Relaxed structures: Pt3Os on amorphous ZrO2

The learned potential PET-MAD made the oxide and the electrode by melting and quenching. DFT then relaxed the atoms toward forces of 0.1 eV/Å.

A periodic stack of oxide and electrode (O84Os21Pt61Zr42), relaxed in r2SCAN:
208
Lattice="10.5 0 0 0 10.5 0 0 0 26.7697" pbc="T T T"
Zr 2.073 2.946 0.203
Zr 1.968 8.403 0.186
Zr 9.637 0.573 0.294
O 0.381 9.545 0.386
Zr 7.509 3.289 0.529
O 3.159 4.575 0.624
Zr 9.741 6.067 0.586
O 5.819 10.082 1.072
O 3.463 1.79 1.249
O 0.958 6.92 1.172
O 3.604 6.991 1.198
O 0.735 4.301 1.253
O 6.227 7.54 1.298
O 3.087 9.611 1.314
O 0.793 1.671 1.385
O 6.064 2.135 1.582
O 5.886 4.748 1.612
O 8.61 4.731 1.621
O 8.662 1.977 1.847
O 8.617 9.925 1.85
O 9.001 7.233 2.095
Zr 2.24 5.607 2.24
Zr 4.554 8.468 2.401
Zr 7.047 0.502 2.59
Zr 2.438 0.76 2.654
Zr 7.23 6.3 2.666
Zr 10.272 3.084 2.768
Zr 5.46 3.461 3.239
O 3.497 4.369 3.248
Zr 9.415 8.742 3.427
O 0.708 9.837 3.539
O 5.429 6.972 3.633
O 5.852 9.643 3.632
O 0.664 4.883 3.72
O 1.471 2.225 3.818
O 2.857 7.241 3.752
O 3.359 9.827 3.772
O 4.026 1.829 3.889
O 7.133 4.643 3.922
O 6.708 1.943 4.043
O 7.887 7.539 4.261
O 9.463 2.297 4.527
O 8.204 10.086 4.496
O 0.194 7.533 4.759
Zr 1.849 8.736 4.893
Zr 2.954 3.473 5.13
O 4.979 4.37 5.22
Zr 4.253 6.453 5.252
Zr 6.575 8.674 5.347
Zr 4.186 0.447 5.469
Zr 7.853 1.379 5.683
Zr 0.572 1.614 5.741
Zr 0.428 5.62 5.683
O 4.428 8.601 5.737
O 2.044 0.107 5.779
O 2.6 5.421 5.808
Zr 7.114 4.82 5.973
O 1.033 3.498 6.071
O 6.161 6.674 6.101
O 6.145 0.227 6.154
O 9.025 5.333 6.16
O 3.576 2.099 6.403
O 9.518 0.833 6.695
O 7.201 2.965 6.722
Pt 1.952 8.042 7.708
Pt 3.432 5.785 8.036
Pt 4.529 8.726 8.081
Pt 6.114 6.304 8.234
Pt 8.875 6.467 8.328
Pt 7.223 8.723 8.28
Pt 10.039 8.945 8.269
Pt 5.951 3.514 8.36
Pt 2.664 0.075 8.526
Pt 5.887 0.6 8.541
Pt 0.87 5.823 8.471
Pt 0.128 1.102 8.555
Pt 9.909 3.633 8.95
Pt 2.081 3.41 9.275
Pt 8.352 0.19 9.638
Pt 4.373 4.279 10.217
Pt 3.937 6.846 10.309
Pt 1.429 9.015 10.289
Pt 4.191 1.615 10.37
Pt 7.001 5.24 10.392
Os 8.82 8.067 10.404
Pt 7.189 2.495 10.477
Os 4.078 9.407 10.525
Os 1.542 1.265 10.661
Os 6.383 7.963 10.721
Pt 9.68 5.54 10.783
Os 6.229 0.074 11.078
Os 9.886 2.342 11.102
Pt 1.836 5.476 11.259
Pt 10.015 10.24 11.643
Pt 2.763 3.119 12.19
Pt 0.087 7.666 12.28
Pt 5.346 6.052 12.433
Os 7.99 6.684 12.479
Pt 2.684 8.05 12.451
Pt 3.03 0.267 12.598
Pt 5.468 3.208 12.568
Os 0.207 3.977 12.636
Pt 8.068 4.008 12.576
Pt 7.806 9.242 12.742
Pt 8.039 1.354 12.782
Pt 5.187 8.762 12.91
Pt 0.698 1.443 13.323
Os 5.572 0.722 13.533
Pt 1.567 6.012 13.908
Os 3.862 4.674 14.07
Pt 1.17 9.488 14.367
Os 4.047 7.097 14.507
Pt 3.653 2.077 14.627
Pt 6.606 4.999 14.601
Pt 9.387 5.306 14.569
Pt 9.218 7.928 14.595
Pt 9.317 2.683 14.807
Pt 8.928 0.017 14.866
Pt 1.413 3.549 15.02
Pt 6.575 7.721 14.993
Pt 3.825 9.869 15.054
Pt 6.653 2.377 15.185
Os 6.442 10.315 15.867
Pt 0.84 7.356 16.08
Pt 0.703 1.119 16.214
Os 4.823 3.973 16.287
Os 2.81 5.555 16.276
Os 4.803 7.033 16.834
Os 8.831 3.986 16.939
Os 2.003 9.454 16.861
Os 4.669 1.511 16.991
Pt 8.924 6.649 16.968
Pt 9.723 9.282 17.105
Os 6.704 5.577 17.202
Pt 8.507 1.245 17.325
Pt 2.549 3.289 17.544
Pt 0.535 5.081 17.483
Pt 7.181 8.606 17.683
Pt 4.552 9.349 17.718
Pt 6.716 3.116 18.005
Os 2.518 0.789 18.187
Pt 2.603 7.281 18.206
Pt 0.171 2.415 18.382
Os 6.41 0.503 18.511
Pt 4.516 5.031 18.583
Pt 4.441 2.348 19.392
O 2.325 0.47 20.122
O 7.158 0.9 20.344
O 10.283 6.859 20.322
O 2.677 7.603 20.298
O 10.335 2.774 20.581
O 8.401 4.384 20.695
O 1.788 4.569 20.72
O 4.735 5.172 20.74
Zr 1.856 2.458 20.752
O 6.858 7.158 20.823
Zr 8.382 2.306 21.045
O 5.117 9.849 21.007
Zr 3.123 9.348 21.14
Zr 10.271 5.091 21.172
Zr 6.658 5.284 21.273
Zr 3.069 5.982 21.478
O 3.732 2.496 21.588
Zr 10.152 8.108 21.844
O 1.145 9.527 21.844
Zr 5.454 1.271 21.851
O 8.474 9.228 21.851
O 6.67 3.011 22.029
Zr 6.491 8.651 22.041
O 4.316 7.716 22.527
O 1.337 6.769 22.584
O 9.143 6.427 22.685
O 9.031 1.548 22.857
O 1.53 1.855 22.902
O 6.638 0.082 23.024
O 0.226 4.292 22.997
O 3.355 10.109 23.052
O 2.993 4.846 23.217
O 6.444 5.511 23.256
O 4.991 2.08 23.72
Zr 1.316 10.383 23.725
Zr 3.161 2.894 23.811
O 10.181 9.032 23.838
Zr 8.514 10.2 23.855
O 7.25 8.236 24.049
O 8.334 3.963 24.082
Zr 6.303 3.597 24.244
Zr 9.996 2.862 24.291
Zr 1.366 5.667 24.252
Zr 8.135 6.19 24.424
Zr 3.952 8.439 24.414
O 10.408 0.853 24.985
O 1.453 3.618 25.12
O 4.529 4.22 25.169
O 2.292 9.412 25.201
O 10.11 5.736 25.348
O 2.59 6.961 25.316
O 5.098 9.837 25.434
O 3.134 1.722 25.56
O 5.272 7.269 25.577
O 6.449 2.187 25.848
O 8.084 10.198 25.888
O 6.903 4.878 25.954
O 9.215 2.67 26.26
O 8.272 7.2 26.266
Zr 6.721 8.63 26.344
Zr 4.908 1.058 26.562
Zr 4.867 5.579 26.67

A periodic stack of oxide and electrode (O84Os21Pt61Zr42), relaxed in r2SCAN:
208
Lattice="10.5 0 0 0 10.5 0 0 0 26.768" pbc="T T T"
Zr 6.493 8.161 0.089
Zr 3.851 10.27 0.274
Zr 7.773 1.521 0.36
Zr 3.544 3.127 0.475
O 0.065 5.067 0.581
O 6.92 10.165 0.804
O 7.196 3.498 0.92
O 1.652 2.415 1.07
O 5.69 6.398 1.051
Zr 9.651 6.656 1.168
O 4.699 8.709 1.248
O 9.565 2.462 1.296
O 2.072 10.184 1.421
O 4.475 1.398 1.544
O 2.128 7.344 1.71
O 7.886 7.974 1.696
O 3.788 4.614 1.847
O 10.146 10.288 1.918
Zr 4.021 7.022 2.22
O 7.562 1.363 2.525
O 8.531 5.415 2.479
Zr 0.632 1.669 2.625
Zr 8.165 9.736 2.553
Zr 8.073 3.417 2.812
Zr 1.377 8.76 2.941
O 10.115 7.515 3.099
Zr 5.511 1.048 3.431
O 3.339 8.508 3.635
O 2.28 2.713 3.668
O 5.965 3.149 3.664
O 6.412 9.776 3.676
O 9.887 2.891 3.806
Zr 3.689 4.288 3.823
O 1.207 0.191 4.006
O 4.958 6.073 3.963
O 2.329 5.678 4.176
Zr 8.749 6.404 4.238
O 8.965 9.909 4.47
O 3.931 0.551 4.678
O 8.011 4.372 4.736
O 7.356 7.556 5.059
O 1.214 8.321 5.256
O 6.514 1.209 5.363
Zr 2.473 1.85 5.498
O 4.177 3.224 5.557
O 10.093 5.76 5.616
Zr 3.359 9.15 5.551
Zr 6.45 3.263 5.779
Zr 9.897 3.492 5.804
Zr 5.524 6.782 5.768
Zr 7.196 9.834 5.766
Zr 0.089 10.126 5.797
O 0.334 1.684 5.946
Zr 1.665 6.154 5.97
O 1.462 4.043 6.098
O 3.506 7.084 6.132
O 5.328 8.876 6.098
O 2.143 0.014 6.484
O 6.006 5.073 6.603
O 8.244 2.839 6.712
O 8.94 9.86 6.907
Pt 8.621 6.226 7.261
Pt 3.031 3.658 7.512
Pt 6.753 0.007 8.524
Pt 7.552 2.512 8.639
Pt 2.296 7.764 8.613
Pt 1.74 10.429 8.562
Pt 6.738 5.225 8.911
Pt 4.899 8.518 8.882
Pt 9.473 10.009 8.946
Pt 4.288 0.683 9.019
Pt 10.392 2.069 9.076
Pt 10.208 7.167 9.092
Pt 7.488 7.823 9.12
Pt 4.919 3.252 9.201
Pt 1.626 5.116 9.18
Pt 9.411 4.569 9.268
Pt 4.216 5.881 9.279
Os 2.299 2.49 9.672
Os 0.793 9.15 10.571
Pt 6.416 1.751 10.819
Os 2.632 0.334 10.978
Os 3.301 8.328 11.006
Pt 7.455 9.72 10.988
Pt 8.958 2.414 11.241
Pt 7.631 5.857 11.233
Os 1.281 6.744 11.191
Os 5.765 7.809 11.367
Pt 2.099 4.134 11.603
Pt 9.335 7.814 11.595
Pt 10.057 4.725 11.837
Pt 4.057 2.276 11.944
Pt 5.821 4.146 11.858
Os 4.91 10.211 11.913
Os 9.716 10.44 11.891
Pt 3.945 5.955 11.951
Pt 0.946 1.817 12.271
Pt 7.535 1.018 13.087
Pt 1.62 8.654 13.102
Os 6.154 6.373 13.493
Os 4.273 8.238 13.464
Os 2.912 0.484 13.571
Pt 7.848 3.629 13.574
Pt 6.829 8.919 13.633
Pt 0.959 6.023 13.692
Pt 8.747 6.247 13.653
Pt 2.687 3.128 14.051
Pt 9.448 8.908 14.066
Os 9.866 1.042 14.165
Os 5.321 3.043 14.226
Os 5.309 0.684 14.33
Pt 0.054 3.515 14.284
Pt 3.881 5.535 14.569
Pt 1.173 10.216 15.412
Pt 2.187 7.598 15.515
Os 7.602 7.312 15.734
Pt 6.606 4.741 15.767
Os 5.074 7.605 15.827
Os 3.796 9.793 15.774
Pt 8.612 2.518 15.876
Pt 9.436 5.25 15.963
Os 1.695 4.908 16.052
Pt 6.537 9.789 16.161
Pt 1.596 2.244 16.255
Os 3.941 3.556 16.319
Pt 9.124 10.373 16.418
Pt 10.145 7.89 16.529
Pt 6.131 2.026 16.606
Os 3.744 5.964 17.181
Pt 3.697 1.12 17.559
Pt 1.846 9.281 17.755
Pt 6.309 6.381 17.911
Os 1.495 6.723 17.943
Pt 0.496 0.982 18.22
Pt 10.064 3.543 18.191
Pt 4.324 8.425 18.229
Pt 7.902 8.485 18.158
Pt 9.318 6.069 18.345
Pt 8.326 1.527 18.374
Pt 6.062 0.025 18.538
Pt 2.118 3.965 18.466
Pt 7.451 4.027 18.456
Pt 4.817 4.177 18.667
O 1.705 6.802 19.895
O 3.709 8.969 20.256
O 5.034 3.006 20.364
O 9.475 6.207 20.41
O 7.83 8.37 20.352
O 1.674 3.239 20.459
Zr 0.613 5.096 20.546
O 8.389 1.867 20.578
O 5.954 0.332 20.741
Zr 10.472 2.014 20.849
Zr 7.934 10.293 20.756
O 10.144 10.391 20.818
Zr 6.87 3.231 21.165
Zr 3.251 7.229 21.181
Zr 4.148 0.004 21.6
Zr 3.481 3.684 21.578
O 4.534 5.722 21.567
O 2.992 1.609 21.817
O 9.905 3.794 21.773
Zr 8.248 6.943 21.758
O 7.341 5.03 21.975
O 2.001 5.304 22.066
O 1.858 8.057 22.354
Zr 0.484 9.585 22.467
O 5.317 3.574 22.746
O 9.601 8.157 22.656
O 6.575 7.513 22.822
O 4.391 8.713 22.758
O 0.159 1.309 22.904
O 7.861 10.263 22.851
O 7.696 2.426 23.03
O 5.173 0.671 23.308
O 2.375 10.202 23.305
Zr 5.682 5.778 23.428
O 2.939 3.415 23.578
Zr 8.844 4.084 23.637
O 8.917 6.093 23.686
Zr 6.176 9.348 23.83
Zr 2.249 1.565 24.049
O 3.681 6.389 24.038
Zr 8.942 0.894 24.301
Zr 1.966 5.21 24.267
Zr 2.892 8.312 24.252
Zr 5.641 2.432 24.392
O 0.234 4.199 24.457
O 10.318 9.67 24.457
O 6.922 4.385 24.565
O 1.173 7.072 24.66
Zr 9.485 7.688 24.796
O 7.686 8.725 25.138
O 6.92 1.144 25.258
O 5.895 6.651 25.291
O 8.972 2.756 25.37
O 0.908 1.42 25.516
O 4.965 9.226 25.482
O 3.741 1.481 25.594
O 2.358 9.434 25.849
O 5.057 3.69 26.006
O 2.274 4.131 26.017
O 9.163 0.367 26.279
O 8.278 6.396 26.404
Zr 0.269 3.331 26.454
Zr 6.591 5.103 26.513
O 10.271 8.202 26.714
Zr 0.525 10.085 26.651

A periodic stack of oxide and electrode (O84Os21Pt61Zr42), relaxed in r2SCAN:
208
Lattice="10.5 0 0 0 10.5 0 0 0 26.7694" pbc="T T T"
Zr 3.387 8.601 0.005
Zr 8.113 9.451 0.043
O 4.496 10.229 0.049
Zr 2.072 5.574 0.085
Zr 7.811 2.584 0.319
O 0.615 0.805 0.51
Zr 2.031 2.309 0.684
O 4.267 6.513 0.712
O 5.913 1.709 0.848
O 6.381 4.39 0.905
O 1.872 7.508 0.986
O 8.365 0.773 1.094
O 7.858 6.665 1.232
O 6.576 9.08 1.34
O 2.584 4.192 1.644
O 0.425 5.58 1.652
Zr 4.784 3.497 1.767
O 9.351 9.081 1.802
O 3.367 1.274 1.859
Zr 9.043 5.146 2.038
Zr 5.211 0.11 2.167
O 3.945 8.873 2.175
Zr 9.949 0.673 2.318
O 8.5 3.101 2.288
Zr 0.542 7.808 2.525
O 0.913 2.186 2.591
Zr 7.641 8.151 2.912
Zr 4.051 6.96 2.974
O 0.966 9.841 3.039
O 5.394 2.272 3.226
O 6.058 6.973 3.215
O 9.358 6.953 3.248
O 4.426 4.83 3.371
O 6.734 10.088 3.549
Zr 2.317 0.911 3.65
Zr 1.586 4.396 3.649
O 2.002 6.751 3.619
O 10.09 4.33 3.9
O 2.843 2.831 4.18
O 9.242 1.101 4.276
O 7.313 4.794 4.33
O 4.021 0.145 4.367
Zr 8.476 3.164 4.497
Zr 4.799 3.215 4.985
O 4.23 7.088 5.003
O 7.556 8.062 5.072
Zr 6.247 6.264 5.26
Zr 7.05 0.151 5.407
O 6.787 2.128 5.389
O 2.022 4.962 5.494
O 1.579 0.655 5.58
O 0.302 7.61 5.664
Zr 2.233 6.902 5.849
O 5.263 4.808 6.239
Zr 10.258 0.995 6.331
O 9.443 2.799 6.313
O 8.785 9.989 6.332
Zr 3.564 0.078 6.433
O 4.056 2.149 6.503
Zr 9.07 7.801 6.529
O 2.937 8.685 6.721
O 5.577 10.201 6.689
O 7.661 6.277 6.917
Pt 4.894 5.497 8.331
Pt 3.901 2.945 8.453
Pt 1.296 3.104 8.504
Pt 9.178 3.337 8.512
Pt 2.243 5.712 8.521
Pt 6.551 3.18 8.638
Pt 7.961 9.805 8.632
Pt 5.711 0.603 8.698
Pt 10.133 5.871 8.75
Pt 2.27 8.38 8.685
Pt 2.433 0.641 8.805
Pt 5.909 8.078 8.792
Os 7.534 5.712 8.864
Pt 10.214 0.707 8.955
Pt 10.18 8.479 8.961
Pt 3.895 7.003 10.531
Pt 3.918 9.661 10.599
Pt 3.777 4.383 10.675
Os 1.167 7.046 10.682
Pt 1.124 4.463 10.77
Pt 3.763 1.78 10.9
Pt 6.374 1.779 10.921
Pt 6.391 4.406 10.929
Pt 8.998 4.392 10.916
Os 8.987 6.995 10.858
Pt 1.179 9.709 10.869
Os 6.517 9.658 10.907
Pt 8.969 1.814 11.05
Pt 1.099 1.868 10.967
Os 6.54 7.004 10.958
Os 8.994 9.648 11.019
Os 5.069 8.351 12.636
Pt 2.507 8.331 12.73
Pt 2.401 5.738 12.823
Os 10.4 0.417 12.886
Pt 5.08 5.755 12.871
Pt 7.717 8.29 12.946
Pt 10.362 8.276 12.91
Pt 5.175 0.421 12.981
Pt 2.527 0.466 12.954
Pt 2.435 3.139 12.957
Pt 5.115 3.096 13.037
Pt 10.277 5.657 13.02
Pt 7.77 0.466 13.054
Pt 7.669 5.589 13.146
Pt 10.205 3.017 13.216
Pt 7.576 2.985 13.837
Pt 3.735 7.189 14.781
Os 1.276 4.389 15.028
Pt 3.914 4.536 15.03
Pt 6.353 7.281 15.038
Pt 1.236 9.663 15.03
Pt 1.276 1.767 15.079
Pt 1.112 7.006 15.108
Os 9.009 7.148 15.059
Pt 3.93 9.78 15.083
Pt 9.147 9.877 15.09
Pt 4.101 1.928 15.198
Pt 6.559 9.977 15.322
Pt 9.22 4.553 15.56
Pt 9.179 1.935 15.8
Pt 6.508 4.666 15.803
Os 6.628 2.095 16.306
Os 2.551 0.548 17.014
Os 2.3 3.131 16.968
Os 4.75 6.41 16.967
Os 10.259 8.447 17.003
Os 2.388 5.672 17.073
Os 7.735 8.131 17.103
Os 5.092 0.504 17.24
Pt 2.729 8.341 17.177
Os 9.25 6.203 17.474
Pt 8.519 0.048 17.634
Pt 4.735 3.987 17.783
Pt 0.323 1.717 17.923
Pt 8.26 3.708 17.967
Pt 5.381 8.643 18.047
Pt 0.45 4.363 18.317
Os 6.789 6.091 18.255
Os 0.936 6.96 18.61
Pt 1.099 9.794 18.74
Pt 3.653 1.815 18.958
Zr 6.442 1.192 19.621
O 8.094 0.081 19.82
O 7.617 2.877 19.842
O 5.97 6.233 20.069
O 1.129 6.929 20.511
Zr 4.834 4.563 20.605
O 2.939 4.857 20.614
O 4.941 2.465 20.658
Zr 5.569 8.271 20.788
O 0.365 10.01 20.755
O 7.664 8.101 20.987
O 5.546 10.335 21.021
O 0.186 2.944 21.088
Zr 1.041 4.801 21.244
O 9.451 5.222 21.345
Zr 8.902 9.699 21.492
Zr 8.613 3.261 21.566
O 3.743 7.831 21.61
Zr 1.748 8.64 21.724
O 2.754 10.481 21.775
O 7.023 4.756 21.98
Zr 0.978 1.246 22.066
O 9.226 1.213 22.247
Zr 8.203 6.527 22.225
Zr 4.353 1.192 22.282
O 2.651 2.467 22.314
O 9.865 7.97 22.35
O 6.719 2.134 22.57
O 4.558 4.943 22.672
O 5.982 7.514 22.853
O 7.724 9.81 23.197
O 1.037 4.569 23.29
O 1.93 7.393 23.348
O 0.712 9.89 23.332
Zr 3.896 6.66 23.544
O 8.584 3.552 23.686
Zr 6.176 3.929 23.697
O 4.856 0.101 23.948
O 0.769 1.987 23.937
Zr 7.975 1.278 24.024
O 4.467 2.666 23.986
O 9.08 6.295 24.07
Zr 2.472 3.316 24.274
Zr 6.132 8.999 24.307
Zr 0.13 7.827 24.368
Zr 9.944 4.559 24.92
O 3.077 5.342 25
O 6.151 5.441 24.983
O 4.431 7.902 25.079
Zr 0.709 0.361 25.27
O 6.684 2.586 25.271
O 6.934 0.076 25.525
O 2.573 1.406 25.546
O 9.707 9.244 25.512
O 9.21 1.64 25.553
O 1.849 9.128 25.634
Zr 4.884 1.426 25.747
O 0.523 6.27 25.654
O 7.109 7.947 25.729
O 1.19 3.751 26.04
O 3.923 3.078 26.64
O 8.945 4.332 26.69
Zr 6.238 6.274 26.762

A periodic stack of oxide and electrode (O84Os21Pt61Zr42), relaxed in r2SCAN:
208
Lattice="10.5 0 0 0 10.5 0 0 0 27.0681" pbc="T T T"
O 4.595 2.341 0.074
Zr 3.937 7.244 0.128
O 2.687 0.196 0.299
Zr 9.145 8.77 0.302
Zr 6.977 5.515 0.388
O 5.083 8.954 0.378
Zr 9.995 3.93 0.638
O 8.578 2.122 0.73
O 1.27 2.586 0.789
O 7.579 7.534 1.002
O 0.155 10.268 1.046
Zr 6.511 2.111 1.135
O 0.851 5.208 1.067
O 2.403 7.962 1.135
O 5.197 6.253 1.353
O 10.135 7.636 1.569
O 6.309 4.039 1.814
O 8.124 9.888 1.804
O 5.492 0.577 1.922
O 3.303 3.957 1.857
O 8.568 5.127 1.855
Zr 6.198 9.079 2.14
Zr 2.198 9.937 2.17
Zr 9.437 0.951 2.503
Zr 1.357 6.604 2.512
O 9.979 3.013 2.661
O 3.2 1.415 2.865
Zr 1.695 2.923 2.941
Zr 4.573 4.986 3.004
Zr 8.657 7.069 2.989
O 7.525 1.848 3.125
O 4.105 9.243 3.077
O 0.916 0.798 3.197
Zr 7.85 3.911 3.437
O 3.371 6.603 3.414
O 6.641 7.596 3.478
O 1.514 8.596 3.549
O 1.425 4.791 3.646
O 10.412 6.63 3.915
Zr 4.505 0.571 4.054
O 5.948 4.167 4.227
O 6.431 10.082 4.173
O 8.156 5.597 4.444
O 8.869 8.419 4.529
O 9.426 0.716 4.603
O 3.552 4.079 4.664
Zr 3.19 8.12 4.815
O 1.315 2.626 5.069
O 2.873 10.325 5.13
Zr 7.52 1.13 5.236
Zr 0.938 0.643 5.344
O 5.485 1.768 5.409
O 8.111 3.126 5.447
Zr 6.92 8.338 5.448
Zr 1.701 4.663 5.684
O 4.953 8.082 5.735
O 1.877 6.859 5.768
Zr 10.304 7.494 5.777
Zr 4.923 3.699 6.114
O 10.273 5.287 6.257
O 7.576 10.009 6.428
Zr 8.157 4.927 6.455
O 0.394 9.436 6.465
O 8.326 7.073 6.571
O 6.167 5.114 6.676
O 3.196 4.474 7.106
Pt 1.479 1.756 8.113
Pt 4.284 1.902 8.325
Pt 0.169 4.467 8.267
Pt 8.159 9.829 8.397
Os 0.385 9.85 8.447
Pt 5.511 9.928 8.596
Pt 8.133 7.042 8.659
Pt 2.937 10.147 8.696
Pt 9.447 1.763 8.781
Pt 0.345 7.018 8.847
Pt 5.441 6.794 8.88
Pt 6.812 1.81 8.994
Os 2.765 3.961 9.027
Pt 8.099 4.118 9.067
Pt 2.856 6.477 9.338
Pt 5.403 4.066 9.48
Os 0.748 3.224 10.324
Pt 9.501 8.737 10.422
Os 6.845 8.485 10.46
Pt 4.26 8.55 10.464
Pt 1.639 8.758 10.479
Pt 2.989 1.828 10.724
Os 7.031 5.844 10.66
Os 8.048 0.362 10.751
Pt 0.323 0.695 10.879
Pt 5.483 0.603 11.185
Pt 9.259 4.663 11.504
Pt 7.399 2.684 11.683
Pt 2.796 4.369 11.662
Pt 0.241 6.827 11.774
Os 2.879 6.959 12.005
Pt 5.473 4.374 12.148
Pt 3.199 10.086 12.312
Pt 5.478 7.14 12.388
Pt 8.152 6.95 12.674
Pt 0.455 3.034 12.838
Pt 7.091 9.606 12.871
Pt 9.048 1.113 13.021
Pt 9.851 9.057 13.083
Pt 2.952 2.19 13.365
Os 1.113 0.35 13.529
Pt 1.221 5.479 13.727
Pt 5.193 0.877 13.831
Os 1.809 8.293 13.929
Pt 3.955 5.599 13.998
Pt 9.198 4.657 14.272
Pt 7.304 2.598 14.438
Pt 6.59 5.332 14.377
Pt 4.558 8.768 14.354
Os 7.129 7.961 14.911
Pt 4.809 3.303 14.97
Os 9.828 7.332 14.995
Pt 10.306 1.957 15.228
Pt 7.196 0.042 15.418
Pt 2.115 3.677 15.452
Os 2.312 0.946 15.668
Os 0.235 9.668 15.655
Pt 2.439 6.479 15.918
Os 2.684 9.016 16.21
Pt 5.148 7.015 16.263
Os 4.685 0.073 16.437
Os 0.181 5.35 16.378
Os 8.11 6.059 16.399
Pt 8.638 3.416 16.735
Os 8.574 8.726 16.728
Pt 5.98 4.432 17.13
Pt 9.106 0.755 17.31
Pt 6.446 1.887 17.325
Pt 3.883 2.485 17.386
Pt 0.99 2.179 17.707
Pt 2.345 4.621 17.99
Os 4.505 8.739 18.165
Pt 2.706 0.241 18.28
Pt 2.088 7.338 18.349
Pt 0.363 9.465 18.258
Pt 6.828 9.991 18.305
Pt 9.803 6.996 18.378
Pt 6.888 7.384 18.426
Os 10.295 4.268 18.605
Pt 4.529 6.071 18.584
Os 7.982 5.061 18.722
Pt 8.393 2.495 19.228
O 4.391 9.024 20.208
O 0.536 4.255 20.523
O 2.005 7.279 20.473
O 0.112 9.648 20.457
O 7.844 5.372 20.712
Zr 3.477 0.389 20.793
Zr 2.55 4.07 20.787
O 4.081 5.426 20.758
O 3.21 2.312 21.033
O 5.911 7.269 21.138
Zr 6.399 9.264 21.133
O 7.909 0.136 21.211
O 8.577 2.609 21.373
Zr 3.781 7.428 21.48
O 5.405 0.578 21.576
Zr 9.438 4.624 21.616
Zr 6.032 5.339 21.559
Zr 9.84 0.564 21.684
Zr 0.611 8.066 21.691
O 2.391 9.767 22.039
Zr 6.929 1.761 22.331
O 5.869 3.517 22.328
O 0.595 1.893 22.543
O 9.977 6.498 22.45
O 2.151 4.415 22.806
O 7.398 8.575 22.851
O 4.748 8.692 22.86
O 10.195 9.432 22.914
O 2.21 7.411 23.07
O 4.638 6.009 23.175
O 7.154 5.746 23.494
O 8.476 0.853 23.621
O 9.506 4.078 23.557
Zr 0.901 3.178 23.987
Zr 2.92 9.329 24.015
Zr 6.02 7.554 24.127
O 6.662 2.325 24.275
Zr 8.667 9.356 24.275
Zr 2.924 5.785 24.395
Zr 5.941 4.237 24.546
Zr 9.623 5.937 24.631
O 4.241 0.076 24.776
O 4.022 4.037 24.903
O 0.945 5.227 24.924
O 1.387 10.036 25.04
O 3.771 7.706 25.149
O 2.089 2.32 25.402
O 9.64 7.85 25.389
O 7.099 8.647 25.385
Zr 8.149 1.817 25.599
O 10.1 2.602 25.738
O 5.908 6.076 25.776
O 9.261 0.001 25.984
O 6.929 3.641 26.347
Zr 0.86 0.836 26.414
O 8.904 5.27 26.355
O 3.024 5.561 26.505
Zr 4.63 0.31 26.65
O 6.658 0.826 26.569
Zr 3.018 3.511 26.884
